Relaxed point defects in CdSnSbP (Cc)

Each is one defect in a periodic cell, named by the atoms that it adds and removes. Nearby atoms may have rearranged, and its site needn't be the most stable one. Unless it was free, the lattice is the bulk crystal's, which may come from another functional.

One interstitial P atom (Cd12P13Sb12Sn12, charge +2, atomic moments summing to 0.5 μB), loosely relaxed in r2SCAN:
49
Lattice="-4.3574 -8.8512 6.0686 4.3574 -8.8512 -6.0686 8.9055 -4.4256 6.1692" pbc="T T T"
Sb 4.554 -9.844 -4.549
Sn 6.891 -9.845 -3.006
Sn 2.502 -5.526 -3.035
Sb 6.793 -12.196 -1.49
P 2.313 -12.083 -1.433
Sb 2.265 -7.801 -1.381
Sn 0.214 -12.307 0.016
Cd 4.442 -11.927 0.024
Sn 0.29 -3.31 -0.03
Sn 9.126 -12.272 0.085
Sn 4.689 -7.848 0.076
Sb 0.689 -9.769 1.365
P 0.209 -14.381 1.472
Sb 4.618 -14.316 1.543
Sb 4.481 -5.442 1.494
P 9.026 -14.308 1.604
P 4.689 -9.896 1.568
Sb 9.06 -9.926 1.593
P 0.163 -5.266 1.571
P -1.39 -8.602 2.091
Cd 2.253 -14.595 3.03
Cd 6.639 -19.033 3.119
Cd 11.069 -14.505 3.142
Sn 6.97 -14.294 3.099
Cd 6.724 -10.207 3.094
Cd 2.204 -5.727 3.07
Sn 6.735 -5.446 3.126
Sn -1.898 -5.188 3.059
Sn 2.786 -9.831 3.239
Sb -1.755 -7.668 4.439
P 2.316 -16.652 4.547
P -1.976 -12.295 4.548
Sb 6.791 -16.626 4.637
P 6.758 -12.268 4.612
Sb 2.438 -12.232 4.605
Sb 6.842 -7.815 4.611
P 2.536 -7.736 4.623
Cd 8.902 -20.865 6.041
Cd 4.359 -16.476 6.052
Cd 0.081 -11.869 6.059
Cd 8.69 -11.588 6.118
Sn 0.517 -7.84 6.149
Sn 4.769 -12.29 6.205
Cd 4.558 -7.524 6.196
P 4.293 -14.404 7.548
P 0.249 -9.875 7.636
Sb 4.658 -9.918 7.712
Cd 6.204 -15.095 9.01
P 2.437 -12.243 10.676

One interstitial P atom (Cd12P13Sb12Sn12, charge -2, atomic moments summing to 0.5 μB), loosely relaxed in r2SCAN:
49
Lattice="-4.3574 -8.8512 6.0686 4.3574 -8.8512 -6.0686 8.9055 -4.4256 6.1692" pbc="T T T"
Sb 4.093 -9.098 -3.697
Sn 6.829 -9.72 -3.083
Sn 2.511 -5.304 -2.936
Sb 6.625 -12.238 -1.776
Sb 2.469 -7.764 -1.609
P 2.299 -12.47 -1.4
Sn 0.38 -2.34 -0.195
Cd 4.435 -11.929 -0.051
Sn 9.003 -12.31 -0.049
Sn 0.285 -12.229 0.089
Sn 4.774 -7.774 0.05
Sb 0.315 -9.753 1.4
P 9.061 -14.353 1.549
Sb 4.666 -14.338 1.53
P 4.628 -9.887 1.512
Sb 4.576 -5.409 1.541
P 0.214 -14.202 1.618
Sb 9.149 -9.97 1.55
P 0.116 -5.785 1.837
P 0.114 -3.61 1.954
Cd 11.096 -15.597 2.585
Cd -2.019 -10.085 2.892
Cd 6.727 -10.145 2.976
Cd 6.778 -19.035 3.108
Cd 2.317 -14.648 3.088
Sn 7.029 -14.32 3.077
Sn 2.591 -9.903 3.059
Cd 2.322 -6.036 3.131
Sn 6.947 -5.406 3.063
Sn -1.909 -5.848 3.374
P 6.838 -12.208 4.531
P -1.957 -12.06 4.49
Sb 7.009 -7.779 4.533
Sb 2.455 -12.245 4.593
P 2.521 -16.636 4.695
Sb 6.879 -16.634 4.654
P 2.518 -7.986 4.725
Sb -2.117 -8.113 4.938
Cd 8.904 -11.804 5.993
Sn 4.821 -12.25 6.124
Cd 0.052 -11.863 6.054
Cd 4.672 -7.583 6.089
Cd 4.55 -16.365 6.225
Sn 0.421 -7.92 6.188
Cd 8.688 -20.671 6.317
P 4.708 -14.26 7.671
Sb 4.83 -9.951 7.739
P 0.348 -9.919 7.704
P 2.453 -12.246 10.699

One interstitial Sb atom (Cd12P12Sb13Sn12, charge +1), loosely relaxed in r2SCAN:
49
Lattice="-4.3574 -8.8512 6.0686 4.3574 -8.8512 -6.0686 8.9055 -4.4256 6.1692" pbc="T T T"
Sb 4.367 -9.858 -4.612
Sn 6.604 -9.853 -2.952
Sn 2.48 -5.416 -3.012
P 2.457 -12.178 -1.461
Sb 2.393 -7.78 -1.504
Sb 6.794 -12.207 -1.445
Cd 0.032 -16.266 -0.036
Cd 0.051 -7.473 0.016
Sn 0.455 -12.244 0.094
Sn 9.153 -12.13 0.088
Cd 4.483 -11.965 0.111
Sn 4.712 -7.824 0.092
Sn 0.297 -3.424 0.071
Sb 0.244 -9.867 1.548
P 0.202 -14.29 1.57
P 9.01 -14.097 1.634
P 4.622 -9.884 1.583
Sb 9.054 -9.809 1.607
P 0.355 -5.457 1.586
Sb 4.729 -5.477 1.604
Sb 4.609 -14.34 1.651
Sb 7.5 -17.564 2.019
Cd -2.128 -10.162 3.02
Cd 2.236 -14.566 3.139
Cd 6.671 -10.116 3.098
Sn 2.586 -9.865 3.103
Cd 2.385 -5.74 3.091
Sn 7.101 -5.561 3.125
Cd 11.023 -14.603 3.152
Sn 6.982 -14.079 3.159
Sn -1.616 -5.423 3.204
P -2.074 -12.222 4.541
P 2.364 -16.656 4.601
Sb 7.073 -16.49 4.615
Sb -1.951 -7.8 4.604
P 2.334 -7.826 4.578
Sb 2.45 -12.179 4.681
P 6.867 -12.109 4.674
Sb 6.788 -7.839 4.753
Cd 4.353 -7.013 5.928
Cd 4.5 -16.426 6.002
Cd -0.023 -12.043 6.034
Sn 4.827 -12.306 6.199
Sn 0.365 -7.877 6.231
Sb 5.543 -9.764 7.208
P 4.759 -14.398 7.594
P -0.208 -9.992 7.559
Cd 1.676 -10.83 8.983
P 2.511 -12.334 10.727

One interstitial Sb atom (Cd12P12Sb13Sn12, charge +3), relaxed in r2SCAN:
49
Lattice="-4.3574 -8.8512 6.0686 4.3574 -8.8512 -6.0686 8.9055 -4.4256 6.1692" pbc="T T T"
Sb 4.538 -9.994 -4.294
Sn 7.033 -9.812 -2.922
Sn 2.391 -4.932 -2.691
Sb 6.743 -12.226 -1.543
Sb 2.455 -7.527 -1.492
P 2.364 -12.29 -1.42
Sn 0.262 -12.366 0.017
Cd 4.458 -11.935 0.047
Sn 0.143 -3.386 -0.001
Sn 9.033 -12.247 0.077
Sn 4.822 -7.875 0.057
Sb 0.241 -9.966 1.46
P 0.174 -5.457 1.474
Sb 4.526 -5.482 1.469
Sb 4.595 -14.317 1.568
P 8.938 -14.291 1.608
P 4.583 -9.891 1.559
Sb 9.055 -9.861 1.703
Sb 11.794 -11.932 1.753
P 0.075 -14.209 1.865
Cd 2.215 -5.79 3.022
Sn -1.883 -5.367 2.987
Sn 6.868 -5.446 3.014
Cd 6.729 -19.061 3.135
Cd 2.304 -14.629 3.145
Cd 6.622 -10.226 3.085
Sn 2.538 -9.821 3.086
Cd 10.852 -14.805 3.191
Sn 6.901 -14.293 3.159
Sb -1.677 -7.751 4.394
Sb 6.785 -7.791 4.54
Sb 6.85 -16.679 4.628
Sb 2.411 -12.186 4.563
P 6.789 -12.234 4.63
P 2.454 -7.773 4.596
P 6.77 -3.457 4.619
P 2.512 -16.657 4.659
P -2.085 -11.762 4.775
Sn 4.738 -12.239 6.127
Cd 8.814 -11.997 6.148
Cd 0.115 -11.887 6.129
Cd 4.5 -7.499 6.13
Cd 4.561 -16.366 6.186
Sn 0.478 -7.83 6.182
P 4.599 -14.273 7.635
Sb 4.667 -9.886 7.647
P 0.315 -9.877 7.672
Cd 6.715 -14.486 9.01
Cd 4.813 -12.651 11.607

One interstitial Sb atom (Cd12P12Sb13Sn12, charge -1), loosely relaxed in r2SCAN:
49
Lattice="-4.3574 -8.8512 6.0686 4.3574 -8.8512 -6.0686 8.9055 -4.4256 6.1692" pbc="T T T"
Sb 4.699 -9.733 -4.633
Cd 2.344 -10.036 -3.163
Sn 6.985 -9.936 -2.975
Sn 2.26 -5.899 -2.635
P 2.47 -12.091 -1.603
Sb 6.806 -12.286 -1.46
P 2.233 -3.673 -1.319
P 6.972 -8.093 -1.21
Sb 2.161 -8.156 -1.058
Sn 0.447 -11.492 -0.208
Sn 9.184 -12.286 0.05
Cd 4.431 -11.907 0.048
Sn 4.748 -7.915 0.056
Sn 0.226 -3.371 0.158
Sb 4.64 -14.333 1.533
Sb 4.667 -5.514 1.494
P 9.098 -14.31 1.581
P 4.569 -9.89 1.627
Sb 9.072 -10.005 1.69
Sb -0.044 -9.353 1.675
P 0.177 -5.369 1.654
Sb 0.151 -15.064 1.792
P -0.03 -12.554 1.997
Sn 2.439 -9.693 3.009
Sn 7.011 -5.54 3.041
Sn 7.008 -14.254 3.056
Cd 6.645 -10.199 3.081
Cd 2.327 -5.805 3.061
Sn -1.918 -5.402 3.123
Cd 2.556 -15.014 3.253
Sb 1.821 -12.295 3.89
Sb -1.788 -7.971 4.256
Sb 6.999 -16.616 4.565
P 6.68 -12.254 4.589
P 2.477 -7.795 4.684
Sb 6.863 -7.816 4.652
Cd 8.994 -20.938 5.582
Sn 4.444 -12.381 5.94
Cd 0.047 -11.952 6.051
Sn 0.354 -7.852 6.095
Cd 8.525 -11.571 6.156
Cd 4.538 -7.551 6.202
Cd 4.76 -16.436 6.277
Sb 4.8 -10.02 7.532
P 0.307 -9.918 7.606
P 4.752 -14.314 7.693
Cd 6.749 -15.322 8.995
Cd 2.453 -10.139 9.032
P 2.404 -12.271 10.503

One interstitial Sb atom (Cd12P12Sb13Sn12, charge -3), loosely relaxed in r2SCAN:
49
Lattice="-4.3574 -8.8512 6.0686 4.3574 -8.8512 -6.0686 8.9055 -4.4256 6.1692" pbc="T T T"
Sb 4.601 -9.724 -4.858
Cd 2.352 -10.325 -3.139
Sn 6.757 -9.676 -3.07
Sn 2.704 -5.4 -3.033
Sb 6.448 -12.257 -1.9
Sb 2.467 -7.863 -1.623
P 2.182 -12.305 -1.453
P 10.924 -12.14 -1.477
Cd 4.309 -11.937 -0.075
Sn 8.785 -12.185 0.029
Sn 4.698 -7.842 0.057
Sn 0.358 -12.038 0.295
P 0.332 -14.291 1.481
Sb 4.671 -14.315 1.535
P 4.555 -9.927 1.526
Sb 0.24 -9.385 1.528
Sb 4.515 -5.428 1.488
P 9.068 -14.195 1.673
Sb 9.146 -9.918 1.711
Sb 0.075 -3.76 1.903
P 0.106 -6.592 2.042
Cd -2.12 -9.935 2.983
Sn 6.867 -5.286 3.048
Cd 2.347 -14.634 3.11
Sn 6.997 -14.288 3.139
Cd 6.604 -10.015 3.058
Sn 2.526 -9.844 3.137
Cd 6.697 -18.871 3.162
Cd 2.375 -6.121 3.172
Sn -1.905 -5.748 3.388
P -1.861 -12.088 4.337
P 6.745 -12.169 4.531
Sb 6.786 -7.596 4.547
Sb 2.371 -12.215 4.635
P 2.471 -16.637 4.719
Sb 6.925 -16.549 4.79
P 2.586 -7.982 4.89
Sb -2.225 -8.02 5.039
Sn 9.275 -8.685 5.356
Cd 8.931 -11.496 5.667
Sn 4.759 -12.21 6.149
Cd -0.044 -11.804 6.12
Cd 8.401 -20.565 6.233
Sn 0.36 -7.886 6.165
Cd 4.534 -16.394 6.268
Cd 4.662 -7.503 6.39
P 4.634 -14.233 7.682
Sb 4.773 -9.947 7.807
P 0.243 -9.846 7.755

One interstitial Sb atom (Cd12P12Sb13Sn12, charge +2, atomic moments summing to 0.5 μB), loosely relaxed in r2SCAN:
49
Lattice="-4.3574 -8.8512 6.0686 4.3574 -8.8512 -6.0686 8.9055 -4.4256 6.1692" pbc="T T T"
Sb 4.434 -9.857 -4.583
Cd 2.158 -10.167 -3.007
Sn 2.495 -5.41 -3.007
Sn 6.675 -9.858 -2.925
P 2.471 -12.179 -1.467
Sb 2.391 -7.771 -1.509
Sb 6.815 -12.227 -1.438
Cd 0.066 -16.276 -0.013
Cd 0.05 -7.475 0.008
Sn 0.479 -12.256 0.093
Sn 9.163 -12.182 0.115
Cd 4.494 -11.947 0.105
Sn 4.714 -7.829 0.073
Sn 0.326 -3.408 0.074
Sb 0.241 -9.87 1.526
P 0.211 -14.292 1.569
Sb 4.614 -14.319 1.645
P 4.629 -9.872 1.577
Sb 9.068 -9.841 1.612
P 0.321 -5.455 1.566
Sb 4.699 -5.489 1.596
P 9.025 -14.177 1.652
Sb 7.34 -17.461 2.06
Cd -2.115 -10.181 3.006
Cd 2.24 -14.586 3.122
Cd 6.676 -10.128 3.081
Sn 2.583 -9.851 3.076
Cd 2.35 -5.748 3.083
Sn 7.075 -5.544 3.104
Sn 6.977 -14.085 3.172
Sn -1.637 -5.408 3.186
P -2.05 -12.216 4.546
P 2.383 -16.649 4.608
Sb 2.434 -12.18 4.628
Sb -1.968 -7.801 4.555
P 2.371 -7.826 4.582
Sb 7.038 -16.476 4.694
P 6.857 -12.096 4.686
Sb 6.861 -7.832 4.7
P 6.891 -3.507 4.685
Cd 4.44 -7.068 5.886
Cd 0.006 -12.053 6.034
Cd 4.461 -16.413 6.068
Sn 4.782 -12.3 6.156
Sn 0.351 -7.813 6.158
Sb 5.358 -9.764 7.314
P -0.15 -9.95 7.515
P 4.751 -14.361 7.614
Cd 1.605 -10.887 9.036

One interstitial Sb atom (Cd12P12Sb13Sn12, charge -2, atomic moments summing to 0.5 μB), relaxed in r2SCAN:
49
Lattice="-4.3574 -8.8512 6.0686 4.3574 -8.8512 -6.0686 8.9055 -4.4256 6.1692" pbc="T T T"
Sb 4.63 -9.657 -4.766
Cd 2.293 -10.377 -3.143
Sn 2.697 -5.422 -3.063
Sn 6.825 -9.673 -3.004
Sb 6.547 -12.239 -1.784
Sb 2.458 -7.882 -1.656
P 2.23 -12.346 -1.457
Cd 4.336 -11.97 -0.05
Sn 8.866 -12.168 0.047
Sn 4.692 -7.851 0.041
Sn 0.378 -12.023 0.266
P 0.337 -14.273 1.465
P 4.523 -9.931 1.509
Sb 0.221 -9.343 1.515
Sb 4.481 -5.444 1.482
Sb 4.664 -14.334 1.553
P 9.049 -14.203 1.652
Sb 9.117 -9.9 1.726
Sb 0.149 -3.667 1.916
P 0.049 -6.516 2.095
Cd 6.557 -10.05 3.041
Sn 6.851 -5.301 3.022
Cd 2.33 -14.621 3.11
Sn 6.99 -14.28 3.147
Sn 2.504 -9.823 3.122
Cd 6.706 -18.868 3.163
Cd 2.345 -6.075 3.201
Sn -1.982 -5.805 3.442
P -1.867 -12.112 4.308
P 6.749 -12.161 4.542
Sb 6.763 -7.628 4.506
Sb 2.353 -12.197 4.613
P 6.6 -3.299 4.58
P 2.482 -16.608 4.734
Sb 6.938 -16.551 4.787
P 2.574 -7.971 4.877
Sb -2.201 -8.132 5.031
Sn 9.25 -8.657 5.37
Cd 8.933 -11.481 5.702
Sn 4.742 -12.199 6.131
Cd -0.06 -11.829 6.111
Cd 8.471 -20.536 6.163
Sn 0.376 -7.899 6.185
Cd 4.552 -16.387 6.265
Cd 4.658 -7.501 6.36
P 4.613 -14.223 7.659
P 0.254 -9.873 7.754
Sb 4.768 -9.939 7.799
Cd 6.764 -14.414 9.087

One interstitial Sn atom (Cd12P12Sb12Sn13, charge +4), relaxed in r2SCAN:
49
Lattice="-4.3574 -8.8512 6.0686 4.3574 -8.8512 -6.0686 8.9055 -4.4256 6.1692" pbc="T T T"
Sb 4.509 -9.711 -4.455
Sn 2.447 -5.362 -3.267
Sn 6.902 -9.874 -2.959
Sb 2.526 -7.781 -1.626
P 2.385 -12.26 -1.51
Sb 6.78 -12.221 -1.467
P 2.224 -3.426 -1.451
Sn 9.147 -12.278 0.045
Sn 0.307 -12.216 -0.049
Cd 4.41 -12.043 0.045
Sn 0.008 -3.211 0.044
Sn 4.889 -7.989 0.074
Sn 2.398 -5.504 0.097
P 0.236 -14.215 1.498
Sb 0.302 -9.911 1.541
Sb 8.965 -9.894 1.487
P 0.116 -5.406 1.457
Sb 4.596 -14.38 1.567
P 8.962 -14.283 1.581
P 4.619 -10.005 1.565
Sb 4.703 -5.673 1.744
Cd 10.961 -14.817 3.007
Cd 2.235 -14.645 3.044
Cd -2.073 -10.083 2.97
Cd 6.678 -18.984 3.053
Sn 6.926 -14.269 3.109
Cd 6.693 -10.201 3.074
Sn 2.608 -9.892 3.134
Sn -1.962 -5.507 3.149
Sn 7.182 -5.317 3.217
Cd 2.158 -5.783 3.258
Sb 6.703 -7.75 4.522
P 2.492 -16.662 4.572
Sb 6.879 -16.624 4.587
Sb 2.471 -12.295 4.578
P 6.794 -12.221 4.595
P 2.364 -7.872 4.646
Sb -1.992 -7.856 4.653
Cd 4.537 -16.342 6.074
Cd 0.173 -11.956 6.115
Cd 4.428 -7.461 6.125
Cd 8.879 -20.662 6.153
Sn 4.798 -12.259 6.172
Cd 8.758 -12.046 6.163
Sn 0.355 -7.907 6.191
P 4.727 -14.338 7.647
Sb 4.705 -9.873 7.628
P 0.216 -9.954 7.67
P 2.498 -12.134 10.703

One interstitial Sn atom (Cd12P12Sb12Sn13, charge +2), loosely relaxed in r2SCAN:
49
Lattice="-4.3574 -8.8512 6.0686 4.3574 -8.8512 -6.0686 8.9055 -4.4256 6.1692" pbc="T T T"
Sb 4.583 -9.936 -4.547
Sn 2.475 -5.453 -3.054
Sn 6.913 -9.828 -2.96
Sb 2.545 -7.825 -1.605
Sb 6.776 -12.201 -1.493
P 2.339 -12.033 -1.408
P 2.358 -3.551 -1.367
Cd 0.229 -7.491 -0.22
Sn 0.23 -12.301 -0.014
Sn 9.113 -12.266 0.064
Cd 4.459 -11.923 0.06
Sn 4.796 -7.827 0.08
Sn 0.259 -3.468 0.062
P 0.148 -14.347 1.482
Sb 4.598 -14.336 1.533
Sb 0.23 -9.953 1.547
P 8.994 -14.301 1.579
P 4.631 -9.877 1.578
Sb 9.02 -9.912 1.593
P 0.124 -5.496 1.59
Sb 4.644 -5.491 1.603
Cd 2.219 -14.702 2.964
Cd 11.066 -14.586 3.033
Cd 6.656 -19.051 3.074
Sn 6.944 -14.264 3.089
Cd 6.681 -10.194 3.12
Sn 2.598 -9.776 3.089
Cd 2.232 -5.733 3.063
Cd -2.174 -10.45 3.196
Sn 6.983 -5.43 3.155
Sn -1.901 -5.202 3.189
Sb 2.229 -12.222 4.385
P 2.463 -16.626 4.617
Sb 6.849 -16.644 4.558
P 2.446 -7.77 4.612
Sb 6.868 -7.803 4.63
P 6.775 -12.259 4.655
Sb -1.981 -7.679 4.669
Sn 4.518 -12.254 5.949
Cd 4.552 -16.382 6.131
Sn 0.429 -7.865 6.144
Cd 4.515 -7.497 6.123
Cd 8.796 -20.853 6.172
Cd 0.084 -11.968 6.172
P 4.676 -14.271 7.647
P 0.235 -9.896 7.64
Sb 4.661 -9.912 7.648
Sn 6.903 -12.366 7.828
P 2.442 -12.221 10.687

One interstitial Sn atom (Cd12P12Sb12Sn13, charge +3, atomic moments summing to 0.5 μB), relaxed in r2SCAN:
49
Lattice="-4.3574 -8.8512 6.0686 4.3574 -8.8512 -6.0686 8.9055 -4.4256 6.1692" pbc="T T T"
Sb 4.506 -9.748 -4.444
Sn 2.455 -5.375 -3.241
Sn 6.903 -9.866 -2.955
Sb 2.492 -7.834 -1.657
P 2.368 -12.265 -1.504
Sb 6.778 -12.21 -1.452
P 2.263 -3.392 -1.472
Sn 9.152 -12.284 0.046
Sn 0.295 -12.229 -0.035
Cd 4.405 -12.019 0.043
Sn 4.846 -7.955 0.083
Sn 2.395 -5.522 0.083
Sn 0.07 -3.235 0.061
P 0.233 -14.239 1.498
Sb 0.275 -9.904 1.528
Sb 8.979 -9.898 1.49
P 0.114 -5.425 1.515
Sb 4.595 -14.371 1.563
P 8.963 -14.299 1.571
P 4.609 -9.982 1.572
Sb 4.722 -5.608 1.746
Cd 10.971 -14.831 2.999
Cd -2.093 -10.093 2.976
Cd 6.667 -18.996 3.065
Cd 2.239 -14.638 3.053
Sn 6.929 -14.265 3.107
Cd 6.691 -10.187 3.07
Sn 2.584 -9.886 3.118
Sn -1.97 -5.495 3.125
Sn 7.187 -5.349 3.206
Cd 2.172 -5.77 3.251
P 2.467 -16.657 4.587
Sb 6.872 -16.624 4.586
Sb 2.461 -12.275 4.578
P 6.807 -12.214 4.597
P 2.375 -7.867 4.641
Sb -2.002 -7.848 4.638
Sb 6.756 -7.757 4.551
Cd 4.525 -16.343 6.075
Cd 8.799 -12.027 6.147
Cd 0.164 -11.945 6.117
Cd 4.442 -7.484 6.114
Cd 8.879 -20.7 6.168
Sn 4.796 -12.252 6.157
Sn 0.351 -7.893 6.17
P 4.739 -14.328 7.631
Sb 4.678 -9.882 7.635
P 0.216 -9.933 7.664
P 2.502 -12.158 10.704

One interstitial Sn atom (Cd12P12Sb12Sn13, charge +1, atomic moments summing to 0.6 μB), loosely relaxed in r2SCAN:
49
Lattice="-4.3574 -8.8512 6.0686 4.3574 -8.8512 -6.0686 8.9055 -4.4256 6.1692" pbc="T T T"
Sb 4.585 -9.94 -4.512
Sn 6.941 -9.847 -2.962
Sn 2.473 -5.458 -3.046
Sb 2.487 -7.807 -1.556
Sb 6.784 -12.219 -1.479
P 2.35 -3.536 -1.374
P 2.412 -11.973 -1.291
Cd 0.133 -7.487 -0.179
Sn 0.288 -12.311 0.048
Sn 9.128 -12.286 0.07
Sn 4.798 -7.815 0.063
Sn 0.278 -3.466 0.091
Cd 4.524 -11.88 0.155
P 0.115 -14.425 1.451
Sb 4.622 -14.348 1.541
Sb 0.198 -9.918 1.518
P 9.012 -14.322 1.599
Sb 9.021 -9.921 1.596
P 4.681 -9.812 1.624
P 0.117 -5.483 1.611
Sb 4.663 -5.473 1.577
Cd 2.203 -14.806 2.88
Cd 6.693 -19.037 3.046
Sn 2.58 -9.758 3.043
Cd 2.249 -5.743 3.045
Cd 11.072 -14.582 3.094
Sn 6.96 -14.276 3.115
Sn 6.997 -5.451 3.139
Cd -2.109 -10.396 3.219
Cd 6.711 -10.182 3.179
Sn -1.912 -5.085 3.22
Sb 2.116 -12.266 4.172
Sb 6.912 -16.666 4.578
P 2.49 -16.64 4.62
P 2.465 -7.777 4.615
Sb -1.979 -7.623 4.643
P 6.686 -12.28 4.665
Sb 6.878 -7.79 4.671
Sn 4.33 -12.287 5.86
Cd 8.797 -20.916 6.127
Cd 4.6 -16.38 6.131
Cd 0.118 -11.957 6.111
Sn 0.425 -7.859 6.117
Cd 4.512 -7.538 6.162
P 4.69 -14.259 7.644
Sb 4.705 -9.992 7.621
P 0.256 -9.9 7.617
Sn 6.739 -12.287 7.807
P 2.435 -12.231 10.657

Sb in place of one Cd atom (Cd11P12Sb13Sn12, charge +3), relaxed in r2SCAN:
48
Lattice="-4.3574 -8.8512 6.0686 4.3574 -8.8512 -6.0686 8.9055 -4.4256 6.1692" pbc="T T T"
Sb 4.542 -9.971 -4.446
Sn 2.418 -5.505 -2.971
Sn 6.996 -9.796 -2.936
P 2.378 -12.2 -1.525
Sb 6.833 -12.209 -1.512
Sb 2.385 -7.801 -1.395
Sn 0.273 -3.469 -0.072
Sb 0.089 -16.463 -0.015
Sn 0.294 -12.248 -0.049
Cd 4.461 -11.92 -0.005
Sn 4.764 -7.837 0.117
Sn 9.119 -12.237 0.163
P 0.179 -14.366 1.505
Sb 4.607 -14.3 1.534
Sb 0.207 -9.924 1.533
P 0.164 -5.449 1.546
P 8.975 -14.326 1.585
P 4.599 -9.908 1.568
Sb 9.008 -9.874 1.631
Sb 4.622 -5.459 1.61
Sn -1.941 -5.345 2.981
Cd 6.733 -18.972 3.087
Cd 2.292 -14.628 3.059
Sn 6.936 -14.267 3.117
Cd 6.632 -10.206 3.102
Sn 2.552 -9.872 3.083
Cd 2.232 -5.761 3.056
Sn 7.012 -5.463 3.11
Cd 10.948 -14.521 3.19
Sb -1.906 -7.836 4.44
P 2.422 -16.627 4.627
Sb 6.836 -16.631 4.62
P -1.98 -12.261 4.567
Sb 2.39 -12.235 4.569
P 6.823 -12.234 4.631
P 2.365 -7.812 4.571
Sb 6.808 -7.799 4.615
Cd 4.486 -16.375 6.129
Sn 4.76 -12.302 6.102
Cd 0.064 -11.972 6.112
Cd 4.429 -7.497 6.095
Cd 8.851 -11.938 6.173
Sn 0.409 -7.85 6.191
P 4.661 -14.322 7.638
P 0.269 -9.924 7.64
Sb 4.653 -9.919 7.574
Cd 6.692 -14.745 9.113
P 2.507 -12.214 10.737

Cd in place of one P atom (Cd13P11Sb12Sn12, charge -1), relaxed in r2SCAN:
48
Lattice="-4.3574 -8.8512 6.0686 4.3574 -8.8512 -6.0686 8.9055 -4.4256 6.1692" pbc="T T T"
Sb 4.567 -9.845 -4.505
Sn 6.925 -9.896 -2.964
Sn 2.595 -5.368 -2.966
P 2.379 -12.039 -1.689
Sb 6.779 -12.262 -1.457
Sb 2.305 -7.7 -1.409
P 6.878 -8.066 -1.197
Sn 0.322 -12.377 -0.237
Cd 4.344 -11.929 -0.032
Sn 9.126 -12.196 0.114
Sn 4.675 -7.915 0.078
Sn 0.26 -3.373 0.057
Sb 0.118 -10.047 1.416
P 9.016 -14.293 1.535
Sb 4.593 -5.501 1.535
P 0.187 -5.448 1.519
Cd 0.563 -14.441 1.552
Sb 4.54 -14.271 1.581
P 4.51 -9.941 1.597
Sb 9.026 -9.965 1.807
Sn 6.944 -14.154 3.029
Sn 2.417 -9.911 3.049
Sn -1.861 -5.284 2.989
Cd 6.653 -18.904 3.106
Cd 11.049 -14.348 3.08
Cd 6.554 -10.165 3.115
Cd 2.246 -5.783 3.066
Sn 6.908 -5.378 3.124
Cd 2.47 -14.946 3.345
Sb -1.827 -7.73 4.377
Sb 2.388 -12.312 4.537
Sb 6.811 -16.489 4.554
P -2.089 -12.179 4.627
P 2.387 -7.852 4.583
Sb 6.842 -7.743 4.627
P 6.784 -12.189 4.667
Cd 9.057 -21.088 5.833
Cd 0.031 -11.943 6.063
Sn 0.365 -7.804 6.144
Cd 4.46 -7.523 6.096
Sn 4.71 -12.272 6.155
Cd 8.833 -11.975 6.223
Cd 4.623 -16.472 6.339
P 0.241 -9.893 7.61
P 4.617 -14.291 7.71
Sb 4.671 -9.884 7.658
Cd 6.714 -14.652 9.164
P 2.449 -12.145 10.687

Cd in place of one P atom (Cd13P11Sb12Sn12, charge -3), relaxed in r2SCAN:
48
Lattice="-4.3574 -8.8512 6.0686 4.3574 -8.8512 -6.0686 8.9055 -4.4256 6.1692" pbc="T T T"
Sb 4.635 -9.794 -4.643
Sn 6.917 -9.92 -2.996
Sn 2.648 -5.369 -2.994
P 2.438 -12.007 -1.693
Sb 2.264 -7.713 -1.484
Sb 6.785 -12.267 -1.445
P 2.273 -3.361 -1.425
P 6.866 -8.083 -1.227
Sn 0.516 -12.22 -0.035
Cd 4.366 -11.95 0.001
Sn 4.633 -7.948 0.024
Sn 9.144 -12.212 0.111
Sn 0.29 -3.388 0.107
Sb 0.069 -9.841 1.431
Cd 0.489 -14.464 1.464
Sb 4.567 -5.541 1.47
Sb 4.527 -14.303 1.621
P 9.038 -14.29 1.555
P 4.482 -9.932 1.605
P 0.192 -5.464 1.556
Sb 9.034 -9.979 1.807
Cd 11.17 -14.361 2.995
Sn 2.373 -9.864 3.048
Sn -1.839 -5.307 3.049
Sn 6.958 -14.236 3.066
Cd 6.552 -10.17 3.106
Cd 2.27 -5.795 3.075
Sn 6.862 -5.452 3.089
Cd 6.7 -18.891 3.155
Cd 2.363 -14.966 3.297
Sb -1.909 -7.757 4.413
Sb 2.374 -12.329 4.457
P 6.728 -12.218 4.634
P 2.395 -7.838 4.633
Sb 6.958 -16.539 4.689
Sb 6.857 -7.782 4.658
Cd 8.905 -20.84 5.897
Cd 0.06 -11.93 6.037
Cd 8.786 -11.883 6.147
Sn 0.32 -7.81 6.133
Cd 4.479 -7.533 6.138
Sn 4.664 -12.275 6.163
Cd 4.633 -16.498 6.297
P 0.28 -9.893 7.628
P 4.598 -14.334 7.703
Sb 4.712 -9.889 7.693
Cd 6.691 -14.674 9.189
P 2.408 -12.227 10.623
